Relaxed structures: Pm-3m KZnF3(110) on Fd-3m Y2Ti2O7(110)

3 cells of KZnF3(110) on 1 of Y2Ti2O7(110), with [1-11] along [1-10]; the film is strained by +2.0% and +2.0% in the plane and −1.6% along its normal. The learned potential PET-MAD placed the film on the substrate, for up to three pairs of terminations. DFT then relaxed up to 6 Å on each side of the interface, with the rest of the substrate held and the rest of the film rigid, and the same atoms of each slab alone.

The interface (63 F, 21 K, 84 O, 24 Ti, 24 Y and 21 Zn atoms), relaxed in r2SCAN+rVV10:
237
Lattice="7.1271 0 0 0 10.0793 0 0 0 56" pbc="T T F"
O 2 2.576 7.104
O 5.124 2.575 7.101
Y 7.125 4.025 7.421
Ti 3.562 3.559 7.457
O 2.16 5.068 7.638
O 4.972 5.071 7.639
O 0.002 5.932 8.724
O 3.562 0.152 9.046
O 3.564 7.019 9.036
O 0 9.928 8.996
Y 1.793 1.359 9.079
Y 5.333 1.358 9.079
O 7.126 2.785 9.117
Ti 1.869 6.147 9.129
Ti 5.257 6.149 9.128
O 3.563 3.017 9.173
O 1.45 7.645 10.39
O 5.677 7.645 10.39
O 2 5.03 10.561
O 5.125 5.031 10.559
Y 3.565 8.757 10.579
Ti 0 8.946 10.559
Ti 3.565 3.728 11.033
Y 0.001 3.649 11.075
O 1.444 0.04 11.191
O 5.68 0.04 11.188
O 2.118 2.55 11.235
O 5.01 2.55 11.236
O 3.563 4.652 12.63
Y 5.402 6.449 12.636
Y 1.722 6.451 12.633
O 3.562 7.64 12.574
O 7.126 8.039 12.637
O 3.566 0.519 12.7
Ti 1.795 1.181 12.669
Ti 5.347 1.183 12.669
O 0 2.076 12.682
O 7.125 5.097 12.688
O 1.461 0 14.114
O 5.666 0 14.114
O 2.103 2.52 14.114
O 5.024 2.52 14.114
Y 0 3.78 14.435
Ti 3.564 3.78 14.435
Ti 0 8.819 14.435
Y 3.564 8.819 14.435
O 2.103 5.04 14.756
O 5.024 5.04 14.756
O 1.461 7.559 14.756
O 5.666 7.559 14.756
O 3.564 0 16.217
Y 1.782 1.26 16.217
Y 5.345 1.26 16.217
O 0 2.52 16.217
O 3.564 2.974 16.217
O 0 5.494 16.217
Ti 1.782 6.3 16.217
Ti 5.345 6.3 16.217
O 3.564 7.106 16.217
O 0 9.625 16.217
O 2.103 5.04 17.677
O 5.024 5.04 17.677
O 1.461 7.559 17.677
O 5.666 7.559 17.677
Y 0 3.78 17.998
Ti 3.564 3.78 17.998
Ti 0 8.819 17.998
Y 3.564 8.819 17.998
O 1.461 0 18.319
O 5.666 0 18.319
O 2.103 2.52 18.319
O 5.024 2.52 18.319
O 3.564 0.454 19.78
Ti 1.782 1.26 19.78
Ti 5.345 1.26 19.78
O 0 2.066 19.78
O 3.564 4.586 19.78
O 0 5.04 19.78
Y 1.782 6.3 19.78
Y 5.345 6.3 19.78
O 3.564 7.559 19.78
O 0 8.013 19.78
O 1.461 0 21.241
O 5.666 0 21.241
O 2.103 2.52 21.241
O 5.024 2.52 21.241
Y 0 3.78 21.562
Ti 3.564 3.78 21.562
Ti 0 8.819 21.562
Y 3.564 8.819 21.562
O 2.103 5.04 21.883
O 5.024 5.04 21.883
O 1.461 7.559 21.883
O 5.666 7.559 21.883
O 3.547 0.046 23.306
Y 1.795 1.345 23.259
Y 5.272 1.401 23.343
O 3.551 2.997 23.349
O 0.002 5.524 23.335
Ti 1.785 6.24 23.344
Ti 5.353 6.26 23.306
O 3.57 7.099 23.32
O 0.002 9.651 23.332
O 7.126 2.586 23.407
O 1.417 7.638 24.659
O 5.024 5.088 24.819
O 5.659 7.586 24.782
O 2.147 5.106 24.858
Y 3.493 8.707 24.988
Ti 7.118 8.729 24.982
O 5.617 0.013 25.336
Y 0.002 3.807 25.343
O 1.476 0.033 25.39
Ti 3.607 3.968 25.399
O 5.024 2.601 25.549
O 2.123 2.642 25.594
Ti 5.428 1.113 26.729
Ti 1.731 1.222 26.709
O 3.486 7.689 26.825
O 3.57 0.64 26.915
O 0.001 1.991 26.896
Y 5.354 6.427 26.931
O 7.107 8.082 26.894
O 7.115 5.177 26.973
O 3.658 4.765 27.074
Y 1.863 6.157 27.351
O 5.77 10.065 28.234
O 1.48 0.239 28.43
Ti 0.285 8.938 28.491
Y 3.645 9.103 28.554
O 1.702 7.773 28.855
O 5.029 7.324 28.996
F 1.7 4.972 29.469
F 3.773 1.474 29.61
F 6.927 8.841 30.346
K 3.959 4.144 30.537
K 6.069 1.038 30.817
Zn 5.355 7.382 30.83
F 1.308 2.4 30.851
Zn 0.565 4.195 30.87
F 3.647 9.185 30.857
Zn 2.588 0.887 30.971
F 6.432 5.644 30.966
K 1.612 7.27 31.241
F 3.955 6.5 32.143
F 6.249 3.283 32.158
F 1.468 10.037 32.285
F 3.819 1.676 32.359
F 1.671 4.836 32.378
F 6.137 8.076 32.534
F 6.28 0.756 33.659
Zn 5.135 2.462 33.681
K 6.313 5.723 33.737
Zn 2.838 5.778 33.715
Zn 0.335 9.142 33.688
K 3.931 9.158 33.698
K 1.553 2.437 33.76
F 4.011 4.134 33.78
F 1.622 7.486 33.781
F 3.964 1.599 35.108
F 6.34 3.279 35.108
F 1.588 4.959 35.108
F 3.964 6.639 35.108
F 6.34 8.319 35.108
F 1.588 9.999 35.108
Zn 2.776 0.76 36.512
K 6.34 0.76 36.512
F 1.588 2.439 36.512
Zn 0.4 4.119 36.512
K 3.964 4.119 36.512
F 6.34 5.799 36.512
K 1.588 7.479 36.512
Zn 5.152 7.479 36.512
F 3.964 9.159 36.512
F 3.964 1.599 37.915
F 6.34 3.279 37.915
F 1.588 4.959 37.915
F 3.964 6.639 37.915
F 6.34 8.319 37.915
F 1.588 9.999 37.915
F 6.34 0.76 39.319
K 1.588 2.439 39.319
Zn 5.152 2.439 39.319
F 3.964 4.119 39.319
Zn 2.776 5.799 39.319
K 6.34 5.799 39.319
F 1.588 7.479 39.319
Zn 0.4 9.159 39.319
K 3.964 9.159 39.319
F 3.964 1.599 40.723
F 6.34 3.279 40.723
F 1.588 4.959 40.723
F 3.964 6.639 40.723
F 6.34 8.319 40.723
F 1.588 9.999 40.723
Zn 2.776 0.76 42.127
K 6.34 0.76 42.127
F 1.588 2.439 42.127
Zn 0.4 4.119 42.127
K 3.964 4.119 42.127
F 6.34 5.799 42.127
K 1.588 7.479 42.127
Zn 5.152 7.479 42.127
F 3.964 9.159 42.127
F 3.964 1.599 43.53
F 6.34 3.279 43.53
F 1.588 4.959 43.53
F 3.964 6.639 43.53
F 6.34 8.319 43.53
F 1.588 9.999 43.53
F 6.366 0.777 44.94
K 1.555 2.412 44.92
Zn 5.149 2.438 44.941
F 3.99 4.137 44.94
Zn 2.773 5.798 44.941
K 6.306 5.772 44.92
F 1.614 7.497 44.94
K 3.93 9.131 44.92
Zn 0.397 9.158 44.941
F 3.86 1.526 46.164
F 1.484 4.886 46.164
F 6.235 8.246 46.164
F 6.216 3.191 46.526
F 3.841 6.551 46.526
F 1.465 9.911 46.526
Zn 2.792 0.77 47.671
F 1.376 2.285 47.699
Zn 0.416 4.129 47.671
F 6.128 5.645 47.699
Zn 5.168 7.489 47.671
F 3.752 9.005 47.699
K 6.168 0.637 47.828
K 3.792 3.997 47.828
K 1.417 7.356 47.828
F 3.946 1.586 48.892
F 1.57 4.946 48.892
F 6.321 8.306 48.892

The strained slab of Pm-3m KZnF3(110) alone (63 F, 21 K and 21 Zn atoms), relaxed in r2SCAN+rVV10:
105
Lattice="7.1271 0 0 0 10.0793 0 0 0 33.6" pbc="T T F"
F 3.928 1.572 7.239
F 1.552 4.932 7.239
F 6.303 8.29 7.238
K 6.154 0.625 8.268
K 3.779 3.986 8.266
K 1.403 7.346 8.268
F 1.383 2.292 8.447
F 6.132 5.651 8.447
F 3.759 9.012 8.447
Zn 2.782 0.761 8.465
Zn 0.406 4.121 8.466
Zn 5.157 7.48 8.465
F 6.19 3.171 9.57
F 3.815 6.532 9.571
F 1.44 9.891 9.569
F 3.848 1.515 9.971
F 1.472 4.876 9.972
F 6.225 8.234 9.97
F 6.37 0.779 11.18
K 1.562 2.418 11.218
Zn 5.151 2.437 11.174
F 3.994 4.139 11.18
Zn 2.775 5.796 11.174
K 6.311 5.778 11.218
F 1.619 7.498 11.181
K 3.937 9.137 11.217
Zn 0.4 9.156 11.174
F 3.967 1.599 12.589
F 6.343 3.278 12.589
F 1.591 4.958 12.589
F 3.967 6.638 12.589
F 6.343 8.318 12.589
F 1.591 9.998 12.589
Zn 2.779 0.759 13.992
K 6.343 0.759 13.992
F 1.591 2.439 13.992
Zn 0.404 4.119 13.992
K 3.967 4.119 13.992
F 6.343 5.798 13.992
K 1.591 7.478 13.992
Zn 5.155 7.478 13.992
F 3.967 9.158 13.992
F 3.967 1.599 15.396
F 6.343 3.278 15.396
F 1.591 4.958 15.396
F 3.967 6.638 15.396
F 6.343 8.318 15.396
F 1.591 9.998 15.396
F 6.343 0.759 16.8
K 1.591 2.439 16.8
Zn 5.155 2.439 16.8
F 3.967 4.119 16.8
Zn 2.779 5.798 16.8
K 6.343 5.798 16.8
F 1.591 7.478 16.8
Zn 0.404 9.158 16.8
K 3.967 9.158 16.8
F 3.967 1.599 18.204
F 6.343 3.278 18.204
F 1.591 4.958 18.204
F 3.967 6.638 18.204
F 6.343 8.318 18.204
F 1.591 9.998 18.204
Zn 2.779 0.759 19.608
K 6.343 0.759 19.608
F 1.591 2.439 19.608
Zn 0.404 4.119 19.608
K 3.967 4.119 19.608
F 6.343 5.798 19.608
K 1.591 7.478 19.608
Zn 5.155 7.478 19.608
F 3.967 9.158 19.608
F 3.967 1.599 21.011
F 6.343 3.278 21.011
F 1.591 4.958 21.011
F 3.967 6.638 21.011
F 6.343 8.318 21.011
F 1.591 9.998 21.011
F 6.369 0.776 22.421
K 1.558 2.411 22.401
Zn 5.152 2.437 22.422
F 3.993 4.136 22.421
Zn 2.776 5.797 22.422
K 6.309 5.771 22.401
F 1.617 7.496 22.421
K 3.933 9.13 22.401
Zn 0.4 9.157 22.422
F 3.863 1.525 23.645
F 1.487 4.885 23.645
F 6.238 8.245 23.645
F 6.219 3.19 24.007
F 3.844 6.55 24.007
F 1.468 9.91 24.007
Zn 2.795 0.769 25.152
F 1.379 2.285 25.18
Zn 0.419 4.128 25.152
F 6.131 5.644 25.18
Zn 5.171 7.488 25.152
F 3.755 9.004 25.18
K 6.171 0.636 25.308
K 3.795 3.996 25.308
K 1.42 7.355 25.308
F 3.949 1.585 26.373
F 1.573 4.945 26.373
F 6.325 8.305 26.373
